Relaxed point defects in SrBa2AgAsTe2 (P63/mmc)

Each is one defect in a periodic cell, named by the atoms that it adds and removes. Nearby atoms may have rearranged, and its site needn't be the most stable one. Unless it was free, the lattice is the bulk crystal's, which may come from another functional.

One Te vacancy (Ag14As14Ba28Sr14Te27, net moment 0.9 μB), relaxed in r2SCAN+rVV10:
97
Lattice="9.419 8.1571 0 11.7738 -4.0786 0 2.3548 4.0786 -24.9501" pbc="T T T"
Sr 7.065 4.076 -24.947
Sr 9.419 8.157 -24.943
Sr 14.131 8.159 -24.947
Sr 18.835 8.158 -24.947
Te 9.456 2.718 -23.03
Te 7.026 6.803 -23.033
Te 11.788 6.761 -23.033
Te 16.464 6.766 -23.03
Te 21.217 6.828 -23.033
Te 14.111 10.909 -23.03
Ba 11.763 1.353 -20.863
Ba 4.721 5.432 -20.863
Ba 9.409 5.443 -20.9
Ba 18.848 5.444 -20.9
Ba 14.128 5.45 -20.863
Ba 11.774 9.505 -20.9
Ba 16.483 9.517 -20.91
As 14.13 0.001 -18.74
Ag 4.707 2.708 -18.717
Ag 9.41 2.726 -18.717
Ag 14.128 2.719 -18.737
As 7.055 4.082 -18.735
As 11.774 4.077 -18.74
As 16.482 4.079 -18.74
Ag 7.066 6.804 -18.711
Ag 11.767 6.796 -18.711
Ag 16.494 6.801 -18.717
Ag 21.197 6.793 -18.711
As 14.131 8.147 -18.735
As 9.419 8.157 -18.713
As 18.845 8.164 -18.735
Ba 7.064 1.36 -16.518
Ba 11.773 1.361 -16.513
Ba 16.482 1.358 -16.513
Ba 9.416 5.439 -16.514
Ba 14.13 5.438 -16.513
Ba 18.84 5.44 -16.514
Ba 11.774 9.514 -16.514
Te 4.71 2.718 -14.398
Te 9.418 2.719 -14.398
Te 14.129 2.719 -14.397
Te 7.063 6.798 -14.397
Te 11.774 6.796 -14.397
Te 16.484 6.799 -14.398
Te 21.194 6.799 -14.397
Sr 9.419 0 -12.474
Sr 14.129 0 -12.474
Sr 7.064 4.079 -12.475
Sr 11.773 4.078 -12.474
Sr 16.483 4.079 -12.474
Sr 9.419 8.157 -12.475
Sr 14.129 8.157 -12.475
Te 2.356 1.359 -10.558
Te 7.064 1.359 -10.558
Te 11.774 1.36 -10.558
Te 16.483 1.36 -10.558
Te 9.419 5.438 -10.559
Te 14.128 5.438 -10.558
Te 18.838 5.438 -10.558
Ba 11.774 -1.36 -8.436
Ba 4.71 2.72 -8.434
Ba 9.418 2.719 -8.434
Ba 14.13 2.719 -8.433
Ba 7.065 6.796 -8.434
Ba 11.774 6.796 -8.433
Ba 16.482 6.798 -8.433
As 4.709 0 -6.229
As 9.419 -0.001 -6.232
As 14.128 0.001 -6.232
Ag 2.354 1.359 -6.238
Ag 7.063 1.359 -6.234
Ag 11.774 1.359 -6.238
Ag 16.483 1.361 -6.234
As 7.064 4.079 -6.23
As 11.774 4.078 -6.229
As 16.483 4.079 -6.229
Ag 9.42 5.438 -6.234
Ag 14.128 5.438 -6.234
Ag 18.838 5.439 -6.238
As 9.42 8.157 -6.232
Ba 11.774 -1.359 -4.055
Ba 4.702 2.721 -4.057
Ba 9.421 2.712 -4.057
Ba 18.843 2.725 -4.057
Ba 7.064 -1.365 -4.048
Ba 14.123 2.722 -4.048
Ba 11.779 6.801 -4.048
Te 9.437 -2.71 -1.882
Te 11.772 1.339 -1.882
Te 2.338 1.371 -1.882
Te 7.049 1.369 -1.92
Te 16.499 1.368 -1.92
Te 9.419 5.42 -1.92
Te 14.129 5.438 -1.906
Sr 9.357 0.033 -0.053
Sr 14.188 0.037 -0.053
Sr 9.421 8.087 -0.053
